Relaxed structures from a DFT study of the Ru vacancy on Al/Ru-terminated Os2Al3-type Ru2Al3(110)

They can include metastable forms and reference structures, such as a clean host or a free molecule. Learned potentials proposed many of the starting structures, and made any amorphous part.

A slab (Al75Ru49), relaxed in r2SCAN with the first 50 atoms held:
124
Lattice="10.8791 -7.143 0 10.8791 7.143 0 0 0 24" pbc="T T F"
Ru 8.703 -5.631 6.5
Ru 13.055 -5.631 6.5
Al 10.879 -4.373 6.5
Al 4.352 -2.77 6.5
Al 8.703 -2.77 6.5
Al 13.055 -2.77 6.5
Al 17.407 -2.77 6.5
Ru 6.527 -1.512 6.5
Ru 10.879 -1.512 6.5
Ru 15.231 -1.512 6.5
Al 0 0 6.5
Al 4.352 0 6.5
Al 8.703 0 6.5
Al 13.055 0 6.5
Al 17.407 0 6.5
Ru 6.527 1.512 6.5
Ru 10.879 1.512 6.5
Ru 15.231 1.512 6.5
Al 4.352 2.77 6.5
Al 8.703 2.77 6.5
Al 13.055 2.77 6.5
Al 17.407 2.77 6.5
Al 10.879 4.373 6.5
Ru 8.703 5.631 6.5
Ru 13.055 5.631 6.5
Ru 10.879 -5.631 8.676
Al 8.703 -4.373 8.676
Al 13.055 -4.373 8.676
Al 6.527 -2.77 8.676
Al 10.879 -2.77 8.676
Al 15.231 -2.77 8.676
Ru 4.352 -1.512 8.676
Ru 8.703 -1.512 8.676
Ru 13.055 -1.512 8.676
Ru 17.407 -1.512 8.676
Al 2.176 0 8.676
Al 6.527 0 8.676
Al 10.879 0 8.676
Al 15.231 0 8.676
Al 19.582 0 8.676
Ru 4.352 1.512 8.676
Ru 8.703 1.512 8.676
Ru 13.055 1.512 8.676
Ru 17.407 1.512 8.676
Al 6.527 2.77 8.676
Al 10.879 2.77 8.676
Al 15.231 2.77 8.676
Al 8.703 4.373 8.676
Al 13.055 4.373 8.676
Ru 10.879 5.631 8.676
Ru 8.711 -5.628 10.848
Al 4.355 -2.775 10.836
Al 8.709 -2.772 10.841
Al 17.4 -2.773 10.841
Ru 6.531 -1.512 10.843
Ru 10.884 -1.513 10.846
Ru 15.226 -1.513 10.846
Al 0.006 -0.002 10.85
Al 4.345 -0.002 10.85
Al 13.055 0.008 10.844
Ru 6.519 1.515 10.848
Ru 10.876 1.519 10.843
Ru 15.233 1.519 10.843
Al 8.698 2.775 10.837
Al 13.055 2.775 10.824
Al 17.411 2.775 10.837
Al 10.875 4.368 10.836
Ru 8.699 5.631 10.843
Ru 13.055 5.627 10.83
Ru 13.055 -5.623 10.867
Al 10.884 -4.373 10.851
Al 13.055 -2.778 10.853
Al 8.705 0 10.857
Al 17.404 0 10.857
Al 4.346 2.77 10.851
Al 8.717 -4.352 13.034
Al 6.534 -2.782 13.026
Al 10.899 -2.753 13.024
Al 15.21 -2.753 13.024
Ru 4.356 -1.534 12.998
Ru 8.71 -1.537 13.006
Ru 13.054 -1.495 13.007
Ru 17.399 -1.537 13.006
Al 2.175 -0.033 12.982
Al 6.545 -0.003 13.017
Al 10.873 0.018 13.014
Al 15.236 0.018 13.014
Al 19.564 -0.003 13.017
Ru 8.695 1.547 13.003
Ru 17.414 1.547 13.003
Ru 13.054 1.559 12.995
Al 6.513 2.791 13.034
Al 10.871 2.79 13.022
Al 15.237 2.79 13.022
Al 8.696 4.362 13.026
Al 13.054 4.356 12.991
Ru 10.874 5.609 12.998
Ru 10.905 -5.616 13.053
Al 13.054 -4.376 13.087
Ru 4.325 1.527 13.053
Ru 8.734 -5.646 15.149
Ru 6.546 -1.495 15.148
Al 4.424 -0.055 15.068
Al 8.696 0.021 15.094
Al 17.413 0.021 15.094
Al 13.054 0.069 15.094
Ru 6.495 1.496 15.149
Ru 10.874 1.515 15.145
Ru 15.235 1.515 15.145
Ru 8.684 5.648 15.148
Ru 13.054 5.606 15.111
Al 10.806 7.088 15.068
Al 10.844 -4.269 15.211
Ru 10.863 -1.476 15.166
Ru 15.246 -1.476 15.166
Al 4.386 2.875 15.211
Al 13.054 2.852 15.238
Al 4.385 -2.829 15.265
Al 8.686 -2.806 15.276
Al 17.423 -2.805 15.277
Al 13.054 -2.608 15.289
Al 8.681 2.818 15.262
Al 17.427 2.818 15.262
Al 10.845 4.314 15.265

A slab (Al75Ru49), relaxed in r2SCAN with the first 50 atoms held:
124
Lattice="10.8791 -7.143 0 10.8791 7.143 0 0 0 24" pbc="T T F"
Ru 8.703 -5.631 6.5
Ru 13.055 -5.631 6.5
Al 10.879 -4.373 6.5
Al 4.352 -2.77 6.5
Al 8.703 -2.77 6.5
Al 13.055 -2.77 6.5
Al 17.407 -2.77 6.5
Ru 6.527 -1.512 6.5
Ru 10.879 -1.512 6.5
Ru 15.231 -1.512 6.5
Al 0 0 6.5
Al 4.352 0 6.5
Al 8.703 0 6.5
Al 13.055 0 6.5
Al 17.407 0 6.5
Ru 6.527 1.512 6.5
Ru 10.879 1.512 6.5
Ru 15.231 1.512 6.5
Al 4.352 2.77 6.5
Al 8.703 2.77 6.5
Al 13.055 2.77 6.5
Al 17.407 2.77 6.5
Al 10.879 4.373 6.5
Ru 8.703 5.631 6.5
Ru 13.055 5.631 6.5
Ru 10.879 -5.631 8.676
Al 8.703 -4.373 8.676
Al 13.055 -4.373 8.676
Al 6.527 -2.77 8.676
Al 10.879 -2.77 8.676
Al 15.231 -2.77 8.676
Ru 4.352 -1.512 8.676
Ru 8.703 -1.512 8.676
Ru 13.055 -1.512 8.676
Ru 17.407 -1.512 8.676
Al 2.176 0 8.676
Al 6.527 0 8.676
Al 10.879 0 8.676
Al 15.231 0 8.676
Al 19.582 0 8.676
Ru 4.352 1.512 8.676
Ru 8.703 1.512 8.676
Ru 13.055 1.512 8.676
Ru 17.407 1.512 8.676
Al 6.527 2.77 8.676
Al 10.879 2.77 8.676
Al 15.231 2.77 8.676
Al 8.703 4.373 8.676
Al 13.055 4.373 8.676
Ru 10.879 5.631 8.676
Ru 8.711 -5.635 10.848
Ru 13.053 -5.626 10.835
Al 4.361 -2.778 10.826
Al 8.707 -2.768 10.837
Al 13.054 -2.753 10.821
Al 17.406 -2.776 10.845
Ru 6.531 -1.509 10.841
Al 0.002 0 10.841
Ru 6.518 1.512 10.845
Ru 10.88 1.521 10.847
Ru 15.23 1.521 10.838
Al 8.699 2.769 10.837
Al 13.052 2.781 10.839
Al 17.414 2.771 10.831
Al 10.87 4.37 10.843
Ru 8.697 5.634 10.844
Ru 13.056 5.613 10.826
Al 10.88 -4.367 10.855
Ru 10.884 -1.514 10.853
Ru 15.231 -1.544 10.872
Al 4.35 0.012 10.865
Al 8.709 0.003 10.857
Al 13.06 0.003 10.86
Al 17.398 -0.005 10.857
Al 4.35 2.79 10.89
Al 2.17 -0.048 12.879
Al 8.723 -4.362 13.012
Al 13.061 -4.321 12.958
Al 6.543 -2.789 13.007
Al 10.89 -2.762 13.046
Ru 4.359 -1.555 12.991
Ru 8.717 -1.536 13.003
Ru 13.077 -1.549 13.033
Ru 17.379 -1.533 13.014
Al 6.552 -0.011 13.022
Al 10.884 0.011 13.022
Al 15.227 0.022 12.964
Al 19.56 0 13.034
Ru 8.7 1.544 12.999
Ru 13.054 1.558 13.011
Ru 17.408 1.552 12.999
Al 6.507 2.757 13.022
Al 10.868 2.791 13.026
Al 15.232 2.803 13.014
Al 8.685 4.371 13.011
Al 13.045 4.375 13.045
Ru 10.868 5.631 13.008
Ru 10.924 -5.611 13.05
Ru 4.294 1.498 13.078
Al 15.23 -2.83 13.215
Ru 8.745 -5.59 15.145
Ru 6.563 -1.557 15.149
Ru 2.186 -1.308 15.112
Ru 15.251 -1.237 15.148
Al 4.527 -0.099 15.078
Al 8.682 0.034 15.093
Al 21.65 -0.022 15.143
Al 12.991 0.057 15.099
Al 17.5 0.051 15.09
Ru 6.552 1.517 15.132
Ru 15.233 1.539 15.143
Al 6.532 -4.289 15.243
Al 8.736 -2.837 15.241
Al 17.258 -2.846 15.232
Ru 10.887 -1.48 15.168
Al 2.321 1.37 15.191
Ru 10.862 1.535 15.156
Al 8.676 2.878 15.24
Ru 8.677 5.601 15.153
Al 10.934 -4.26 15.287
Al 4.326 -2.82 15.257
Al 13.174 -2.686 15.313
Al 13.049 2.808 15.279
Al 10.902 4.354 15.261

A slab (Al75Ru49), relaxed in r2SCAN with the first 50 atoms held:
124
Lattice="10.8791 -7.143 0 10.8791 7.143 0 0 0 24" pbc="T T F"
Ru 8.703 -5.631 6.5
Ru 13.055 -5.631 6.5
Al 10.879 -4.373 6.5
Al 4.352 -2.77 6.5
Al 8.703 -2.77 6.5
Al 13.055 -2.77 6.5
Al 17.407 -2.77 6.5
Ru 6.527 -1.512 6.5
Ru 10.879 -1.512 6.5
Ru 15.231 -1.512 6.5
Al 0 0 6.5
Al 4.352 0 6.5
Al 8.703 0 6.5
Al 13.055 0 6.5
Al 17.407 0 6.5
Ru 6.527 1.512 6.5
Ru 10.879 1.512 6.5
Ru 15.231 1.512 6.5
Al 4.352 2.77 6.5
Al 8.703 2.77 6.5
Al 13.055 2.77 6.5
Al 17.407 2.77 6.5
Al 10.879 4.373 6.5
Ru 8.703 5.631 6.5
Ru 13.055 5.631 6.5
Ru 10.879 -5.631 8.676
Al 8.703 -4.373 8.676
Al 13.055 -4.373 8.676
Al 6.527 -2.77 8.676
Al 10.879 -2.77 8.676
Al 15.231 -2.77 8.676
Ru 4.352 -1.512 8.676
Ru 8.703 -1.512 8.676
Ru 13.055 -1.512 8.676
Ru 17.407 -1.512 8.676
Al 2.176 0 8.676
Al 6.527 0 8.676
Al 10.879 0 8.676
Al 15.231 0 8.676
Al 19.582 0 8.676
Ru 4.352 1.512 8.676
Ru 8.703 1.512 8.676
Ru 13.055 1.512 8.676
Ru 17.407 1.512 8.676
Al 6.527 2.77 8.676
Al 10.879 2.77 8.676
Al 15.231 2.77 8.676
Al 8.703 4.373 8.676
Al 13.055 4.373 8.676
Ru 10.879 5.631 8.676
Ru 13.071 -5.623 10.85
Al 4.356 -2.788 10.835
Al 8.722 -2.776 10.835
Al 13.056 -2.757 10.835
Ru 6.541 -1.516 10.827
Ru 10.889 -1.51 10.848
Al 0.001 0.001 10.848
Al 4.349 -0.034 10.774
Al 8.701 0.001 10.848
Al 17.398 0.009 10.848
Ru 15.228 1.535 10.841
Al 4.351 2.792 10.84
Al 8.692 2.761 10.848
Al 13.043 2.791 10.836
Al 17.419 2.778 10.821
Al 10.853 4.37 10.843
Ru 8.688 5.636 10.848
Ru 13.041 5.611 10.826
Ru 8.721 -5.632 10.858
Al 10.89 -4.377 10.86
Al 17.404 -2.785 10.881
Ru 15.235 -1.527 10.862
Al 13.06 0.013 10.855
Ru 6.502 1.525 10.885
Ru 10.87 1.518 10.852
Al 2.146 -0.066 12.89
Al 8.739 -4.344 13.023
Al 13.115 -4.31 13.021
Al 6.537 -2.789 12.982
Al 10.919 -2.77 13.03
Ru 4.355 -1.513 12.979
Ru 8.731 -1.535 12.997
Ru 13.068 -1.497 13.009
Ru 17.394 -1.458 13.011
Al 6.573 -0.053 12.984
Al 10.898 0.011 13.033
Al 19.572 0.02 13.048
Al 15.223 0.085 12.976
Ru 4.343 1.396 12.973
Ru 13.045 1.583 13.008
Ru 17.413 1.586 12.995
Al 10.855 2.808 13.032
Al 15.227 2.828 13.032
Al 8.654 4.383 13.005
Al 13.044 4.378 13.043
Ru 10.849 5.629 13.012
Ru 10.968 -5.596 13.092
Al 15.251 -2.653 13.122
Ru 8.668 1.53 13.051
Al 6.493 2.729 13.186
Ru 4.303 2.821 14.969
Ru 6.556 -1.538 15.105
Ru 2.159 -1.305 15.116
Ru 15.212 -1.212 15.149
Al 4.493 -0.053 15.089
Al 8.82 -0.053 15.077
Al 12.99 0.078 15.103
Al 17.457 0.091 15.102
Ru 8.709 -5.575 15.152
Al 6.503 -4.264 15.239
Ru 10.942 -1.545 15.168
Al 21.588 -0.045 15.164
Ru 10.842 1.541 15.156
Ru 15.22 1.572 15.165
Al 8.716 2.903 15.195
Ru 8.623 5.567 15.175
Al 10.86 -4.229 15.284
Al 4.298 -2.768 15.266
Al 8.721 -2.807 15.262
Al 13.217 -2.716 15.316
Al 17.198 -2.674 15.305
Al 2.234 1.295 15.285
Al 13.037 2.826 15.278
Al 10.904 4.37 15.275

A slab (Al75Ru49), relaxed in r2SCAN with the first 50 atoms held:
124
Lattice="10.8791 -7.143 0 10.8791 7.143 0 0 0 24" pbc="T T F"
Ru 8.703 -5.631 6.5
Ru 13.055 -5.631 6.5
Al 10.879 -4.373 6.5
Al 4.352 -2.77 6.5
Al 8.703 -2.77 6.5
Al 13.055 -2.77 6.5
Al 17.407 -2.77 6.5
Ru 6.527 -1.512 6.5
Ru 10.879 -1.512 6.5
Ru 15.231 -1.512 6.5
Al 0 0 6.5
Al 4.352 0 6.5
Al 8.703 0 6.5
Al 13.055 0 6.5
Al 17.407 0 6.5
Ru 6.527 1.512 6.5
Ru 10.879 1.512 6.5
Ru 15.231 1.512 6.5
Al 4.352 2.77 6.5
Al 8.703 2.77 6.5
Al 13.055 2.77 6.5
Al 17.407 2.77 6.5
Al 10.879 4.373 6.5
Ru 8.703 5.631 6.5
Ru 13.055 5.631 6.5
Ru 10.879 -5.631 8.676
Al 8.703 -4.373 8.676
Al 13.055 -4.373 8.676
Al 6.527 -2.77 8.676
Al 10.879 -2.77 8.676
Al 15.231 -2.77 8.676
Ru 4.352 -1.512 8.676
Ru 8.703 -1.512 8.676
Ru 13.055 -1.512 8.676
Ru 17.407 -1.512 8.676
Al 2.176 0 8.676
Al 6.527 0 8.676
Al 10.879 0 8.676
Al 15.231 0 8.676
Al 19.582 0 8.676
Ru 4.352 1.512 8.676
Ru 8.703 1.512 8.676
Ru 13.055 1.512 8.676
Ru 17.407 1.512 8.676
Al 6.527 2.77 8.676
Al 10.879 2.77 8.676
Al 15.231 2.77 8.676
Al 8.703 4.373 8.676
Al 13.055 4.373 8.676
Ru 10.879 5.631 8.676
Al 4.346 -2.791 10.821
Al 8.728 -2.78 10.836
Ru 6.539 -1.539 10.828
Ru 10.895 -1.515 10.849
Al 4.351 -0.039 10.774
Al 13.059 0.016 10.825
Al 17.391 0.018 10.829
Ru 6.513 1.517 10.844
Ru 10.865 1.51 10.845
Ru 15.227 1.536 10.83
Al 8.687 2.77 10.849
Al 13.036 2.782 10.814
Al 17.416 2.789 10.825
Al 10.856 4.37 10.83
Ru 8.688 5.631 10.845
Ru 13.041 5.622 10.826
Ru 8.714 -5.63 10.85
Ru 13.078 -5.614 10.896
Al 10.895 -4.383 10.854
Al 13.065 -2.784 10.898
Al 17.396 -2.77 10.87
Ru 15.224 -1.517 10.878
Al 0.008 0.002 10.851
Al 8.703 0.002 10.862
Al 4.354 2.783 10.87
Al 6.574 -0.079 12.915
Al 8.748 -4.335 13.032
Al 6.549 -2.811 13.021
Al 10.964 -2.768 13.009
Ru 4.349 -1.578 12.986
Ru 8.734 -1.555 13.006
Ru 13.075 -1.392 13.024
Ru 17.39 -1.425 13.007
Al 2.154 -0.076 12.975
Al 10.841 0.036 13.033
Al 19.591 0.022 13.035
Al 15.24 0.102 12.974
Ru 4.379 1.335 12.956
Ru 8.661 1.548 13.03
Ru 13.036 1.588 12.99
Ru 17.419 1.583 12.994
Al 10.837 2.806 13.009
Al 15.228 2.827 12.995
Al 13.031 4.34 12.977
Al 8.642 4.35 13.04
Ru 10.84 5.603 13.001
Ru 10.935 -5.622 13.065
Al 6.456 2.741 13.092
Al 13.145 -4.463 13.223
Al 15.227 -2.621 13.16
Ru 15.128 -4.238 15.01
Ru 6.531 -1.485 15.118
Al 21.607 -0.09 15.096
Al 4.274 -0.047 15.073
Al 8.829 -0.039 15.125
Al 17.488 0.145 15.086
Al 12.91 0.159 15.088
Ru 6.529 1.217 15.105
Ru 15.208 1.588 15.111
Ru 13.009 5.563 15.107
Ru 8.759 -5.598 15.154
Al 10.884 -4.24 15.199
Al 17.117 -2.639 15.207
Ru 10.98 -1.552 15.156
Ru 19.428 -1.522 15.154
Ru 10.813 1.599 15.156
Al 12.996 2.893 15.24
Al 6.563 -4.288 15.277
Al 4.37 -2.831 15.252
Al 8.707 -2.799 15.278
Al 13.264 -2.622 15.289
Al 8.491 2.825 15.319
Al 10.72 4.293 15.255
Al 5.627 2.465 16.932
